Relaxed structures: R3m MoS2(0001) on Pnma SrCaGe(001)

9 cells of MoS2(0001) on 2 of SrCaGe(001), with [1-210] along [1-10]; the film is strained by +3.3% and −2.0% in the plane and +0.2% along its normal. The learned potential PET-MAD placed the film on the substrate, for up to three pairs of terminations. DFT then relaxed up to 6 Å on each side of the interface, with the rest of the substrate held and the rest of the film rigid, and the same atoms of each slab alone.

The interface (20 Ca, 20 Ge, 36 Mo, 72 S and 20 Sr atoms), relaxed in r2SCAN+rVV10:
168
Lattice="4.9227 8.089 0 -4.9227 8.089 0 0 0 60.48" pbc="T T F"
Sr -1.229 3.718 7.563
Sr -1.229 11.807 7.563
Ca -3.697 7.097 8.379
Ca 1.225 7.097 8.379
Ge -3.693 10.056 8.397
Ge 1.229 10.056 8.397
Ca -1.231 9.221 9.863
Ca 3.692 9.221 9.863
Ge -1.236 6.144 9.999
Ge 3.687 6.144 9.999
Sr 1.23 3.943 10.796
Sr 1.23 12.032 10.796
Sr -3.691 7.968 12.067
Sr 1.232 7.968 12.067
Ge -1.231 2.159 12.753
Ge -1.231 10.248 12.753
Ca -1.231 5.239 13.044
Ca -1.231 13.328 13.044
Ca 1.231 2.85 14.397
Ca 1.231 10.939 14.397
Ge 1.231 5.931 14.687
Ge 1.231 14.02 14.687
Sr -1.231 8.263 15.352
Sr 3.692 8.263 15.352
Sr -1.231 4.219 16.646
Sr -1.231 12.308 16.646
Ge -3.692 9.975 17.311
Ge 1.231 9.975 17.311
Ca -3.692 6.894 17.601
Ca 1.231 6.894 17.601
Ca -1.231 9.284 18.955
Ca 3.692 9.284 18.955
Ge -1.231 6.203 19.245
Ge 3.692 6.203 19.245
Sr 1.231 3.87 19.91
Sr 1.231 11.959 19.91
Sr -3.692 7.915 21.204
Sr 1.231 7.915 21.204
Ge -1.231 2.159 21.869
Ge -1.231 10.248 21.869
Ca -1.231 5.239 22.159
Ca -1.231 13.328 22.159
Ca 1.231 2.85 23.512
Ca 1.231 10.939 23.512
Ge 1.231 5.931 23.803
Ge 1.231 14.02 23.803
Sr -1.226 8.239 24.541
Sr 3.68 8.238 24.536
Sr -1.22 4.11 25.753
Sr -1.255 12.196 25.761
Ge 1.222 10.003 26.52
Ge -3.7 10.038 26.583
Ca -3.704 7.001 26.685
Ca 1.224 7.012 26.692
Ge -1.262 6.143 28.044
Ge 3.699 6.139 28.055
Ca 3.719 9.072 28.441
Ca -1.28 9.069 28.458
Sr 1.222 12.247 28.83
Sr 1.207 4.396 28.928
S 1.121 2.773 31.34
S -0.527 5.51 31.259
S 2.781 5.513 31.271
S -2.141 8.209 31.269
S 1.122 8.2 31.252
S 4.388 8.209 31.273
S -0.523 10.9 31.257
S 2.774 10.895 31.265
S 1.12 13.644 31.331
Mo -2.135 4.636 32.848
Mo -0.507 7.303 32.824
Mo 2.753 7.309 32.828
Mo -3.799 7.359 32.842
Mo 1.121 10.018 32.824
Mo -0.536 12.721 32.849
Mo -0.539 1.923 32.867
Mo 1.121 4.639 32.874
Mo -2.135 10.014 32.861
S 1.125 2.803 34.401
S -0.516 5.513 34.409
S 2.763 5.513 34.407
S -2.139 8.195 34.393
S 1.121 8.204 34.371
S 4.388 8.193 34.397
S -0.501 10.903 34.389
S 2.747 10.905 34.389
S 1.125 13.614 34.385
S -0.519 3.63 37.466
S -2.16 6.326 37.466
S 1.122 6.326 37.466
S -3.801 9.023 37.466
S -0.519 9.023 37.466
S 2.763 9.023 37.466
S -2.16 11.719 37.466
S 1.122 11.719 37.466
S -0.519 14.415 37.466
Mo 1.123 2.747 39.017
Mo -0.518 5.444 39.017
Mo 2.764 5.444 39.017
Mo -2.159 8.14 39.017
Mo 1.123 8.14 39.017
Mo 4.404 8.14 39.017
Mo -0.518 10.836 39.017
Mo 2.764 10.836 39.017
Mo 1.123 13.533 39.017
S -0.518 3.631 40.566
S -2.159 6.327 40.566
S 1.123 6.327 40.566
S -3.8 9.024 40.566
S -0.518 9.024 40.566
S 2.764 9.024 40.566
S -2.159 11.72 40.566
S 1.123 11.72 40.566
S -0.518 14.417 40.566
S -0.519 1.832 43.681
S -2.16 4.529 43.681
S 1.122 4.529 43.681
S -3.801 7.225 43.681
S -0.519 7.225 43.681
S 2.763 7.225 43.681
S -2.16 9.921 43.681
S 1.122 9.921 43.681
S -0.519 12.618 43.681
Mo -0.518 3.646 45.231
Mo -2.159 6.342 45.231
Mo 1.123 6.342 45.231
Mo -3.8 9.039 45.231
Mo -0.518 9.039 45.231
Mo 2.764 9.039 45.231
Mo -2.159 11.735 45.231
Mo 1.123 11.735 45.231
Mo -0.518 14.431 45.231
S -0.518 1.834 46.781
S -2.159 4.53 46.781
S 1.123 4.53 46.781
S -3.8 7.226 46.781
S -0.518 7.226 46.781
S 2.764 7.226 46.781
S -2.159 9.923 46.781
S 1.123 9.923 46.781
S -0.518 12.619 46.781
S 1.12 2.66 49.81
S -0.521 5.357 49.81
S 2.761 5.357 49.81
S -2.162 8.053 49.81
S 1.12 8.053 49.81
S 4.402 8.053 49.81
S -0.521 10.749 49.81
S 2.761 10.749 49.81
S 1.12 13.446 49.81
Mo -0.521 1.779 51.359
Mo -2.162 4.476 51.359
Mo 1.12 4.476 51.359
Mo -3.803 7.172 51.359
Mo -0.521 7.172 51.359
Mo 2.761 7.172 51.359
Mo -2.162 9.868 51.359
Mo 1.12 9.868 51.359
Mo -0.521 12.565 51.359
S 1.121 2.662 52.909
S -0.52 5.358 52.909
S 2.762 5.358 52.909
S -2.161 8.055 52.909
S 1.121 8.055 52.909
S 4.403 8.055 52.909
S -0.52 10.751 52.909
S 2.762 10.751 52.909
S 1.121 13.447 52.909

The strained slab of R3m MoS2(0001) alone (36 Mo and 72 S atoms), relaxed in r2SCAN+rVV10:
108
Lattice="4.9227 8.089 0 -4.9227 8.089 0 0 0 35.84" pbc="T T F"
S 1.112 2.835 7.133
S -0.529 5.532 7.133
S 2.752 5.532 7.133
S -2.17 8.228 7.133
S 1.112 8.228 7.133
S 4.394 8.228 7.133
S -0.529 10.924 7.133
S 2.753 10.925 7.133
S 1.112 13.621 7.133
Mo -0.529 1.952 8.682
Mo -2.17 4.648 8.682
Mo 1.111 4.648 8.682
Mo -3.811 7.345 8.682
Mo -0.53 7.344 8.682
Mo 2.752 7.344 8.682
Mo -2.17 10.041 8.682
Mo 1.112 10.041 8.682
Mo -0.529 12.737 8.682
S 1.112 2.835 10.232
S -0.529 5.531 10.232
S 2.753 5.531 10.232
S -2.17 8.228 10.232
S 1.111 8.228 10.232
S 4.394 8.227 10.232
S -0.529 10.924 10.232
S 2.753 10.924 10.232
S 1.112 13.621 10.232
S -0.531 3.681 13.265
S -2.172 6.377 13.265
S 1.11 6.377 13.265
S -3.813 9.073 13.265
S -0.531 9.073 13.265
S 2.751 9.073 13.265
S -2.172 11.77 13.265
S 1.11 11.77 13.265
S -0.531 14.466 13.265
Mo 1.111 2.798 14.815
Mo -0.53 5.494 14.815
Mo 2.752 5.494 14.815
Mo -2.171 8.191 14.815
Mo 1.111 8.191 14.815
Mo 4.393 8.191 14.815
Mo -0.53 10.887 14.815
Mo 2.752 10.887 14.815
Mo 1.111 13.583 14.815
S -0.53 3.682 16.365
S -2.171 6.378 16.365
S 1.111 6.378 16.365
S -3.812 9.075 16.365
S -0.53 9.075 16.365
S 2.752 9.075 16.365
S -2.171 11.771 16.365
S 1.111 11.771 16.365
S -0.53 14.467 16.365
S -0.531 1.883 19.479
S -2.172 4.58 19.479
S 1.11 4.58 19.479
S -3.813 7.276 19.479
S -0.531 7.276 19.479
S 2.751 7.276 19.479
S -2.172 9.972 19.479
S 1.11 9.972 19.479
S -0.531 12.669 19.479
Mo -0.53 3.697 21.03
Mo -2.171 6.393 21.03
Mo 1.111 6.393 21.03
Mo -3.812 9.089 21.03
Mo -0.53 9.089 21.03
Mo 2.752 9.089 21.03
Mo -2.171 11.786 21.03
Mo 1.111 11.786 21.03
Mo -0.53 14.482 21.03
S -0.53 1.884 22.579
S -2.171 4.581 22.579
S 1.111 4.581 22.579
S -3.812 7.277 22.579
S -0.53 7.277 22.579
S 2.752 7.277 22.579
S -2.171 9.973 22.579
S 1.111 9.973 22.579
S -0.53 12.67 22.579
S 1.108 2.711 25.609
S -0.533 5.407 25.609
S 2.749 5.407 25.609
S -2.174 8.104 25.609
S 1.108 8.104 25.609
S 4.39 8.104 25.609
S -0.533 10.8 25.609
S 2.749 10.8 25.609
S 1.108 13.496 25.609
Mo -0.533 1.83 27.158
Mo -2.174 4.527 27.158
Mo 1.108 4.527 27.158
Mo -3.814 7.223 27.158
Mo -0.533 7.223 27.158
Mo 2.749 7.223 27.158
Mo -2.174 9.919 27.158
Mo 1.108 9.919 27.158
Mo -0.533 12.616 27.158
S 1.109 2.713 28.707
S -0.532 5.409 28.707
S 2.75 5.409 28.707
S -2.173 8.105 28.707
S 1.109 8.105 28.707
S 4.391 8.105 28.707
S -0.532 10.802 28.707
S 2.75 10.802 28.707
S 1.109 13.498 28.707
